Relaxed surfaces of SeSc2Y2O6H2 (P63/mmc)

Miller indices refer to the conventional cell with roughly a = 3.6 Å, c = 28.6 Å. A slab's termination, or an adsorbate's site, needn't be the most stable one. Unless it was free, the lattice is the bulk crystal's, which may come from another functional.

A (0001) slab (4 H, 12 O, 4 Sc, 2 Se and 4 Y atoms), relaxed in r2SCAN+rVV10:
26
Lattice="3.6247 0 0 -1.8123 3.1391 0 0 0 43.4303" pbc="T T F"
H 1.812 1.046 7.64
O 1.812 1.046 8.598
Y 0 0 9.903
O 0 2.093 10.544
O 0 0 12.191
Sc 0 2.093 12.68
Se 1.812 1.046 14.563
Sc 0 2.093 16.446
O 0 0 16.935
O 0 2.093 18.583
Y 0 0 19.221
O 1.812 1.046 20.529
H 1.812 1.046 21.493
H 0 2.093 21.937
O 0 2.093 22.901
Y 0 0 24.209
O 1.812 1.046 24.848
O 0 0 26.496
Sc 1.812 1.046 26.984
Se 0 2.093 28.867
Sc 1.812 1.046 30.75
O 0 0 31.24
O 1.812 1.046 32.886
Y 0 0 33.527
O 0 2.093 34.832
H 0 2.093 35.791

A (0001) slab (8 H, 24 O, 8 Sc, 4 Se and 8 Y atoms), relaxed in r2SCAN+rVV10 with the first 28 atoms held:
52
Lattice="3.6247 0 0 -1.8123 3.1391 0 0 0 71.9709" pbc="T T F"
H 1.812 1.046 21.51
H 0 2.093 21.92
O 0 2.093 22.896
Y 0 0 24.199
O 1.812 1.046 24.837
O 0 0 26.485
Sc 1.812 1.046 26.97
Se 0 2.093 28.85
Sc 1.812 1.046 30.73
O 0 0 31.216
O 1.812 1.046 32.863
Y 0 0 33.502
O 0 2.093 34.805
H 0 2.093 35.78
H 1.812 1.046 36.191
O 1.812 1.046 37.166
Y 0 0 38.469
O 0 2.093 39.108
O 0 0 40.755
Sc 0 2.093 41.241
Se 1.812 1.046 43.121
Sc 0 2.093 45.001
O 0 0 45.486
O 0 2.093 47.134
Y 0 0 47.772
O 1.812 1.046 49.075
H 1.812 1.046 50.051
H 0 2.093 50.461
H 1.812 1.046 7.655
O 1.812 1.046 8.614
Y 0 0 9.918
O 0 2.093 10.559
O 0 0 12.205
Sc 0 2.093 12.696
Se 1.812 1.046 14.579
Sc 0 2.093 16.462
O 0 0 16.951
O 0 2.093 18.598
Y 0 0 19.237
O 1.812 1.046 20.546
O 0 2.093 51.425
Y 0 0 52.733
O 1.812 1.046 53.373
O 0 0 55.019
Sc 1.812 1.046 55.509
Se 0 2.093 57.392
Sc 1.812 1.046 59.275
O 0 0 59.766
O 1.812 1.046 61.412
Y 0 0 62.053
O 0 2.093 63.357
H 0 2.093 64.316
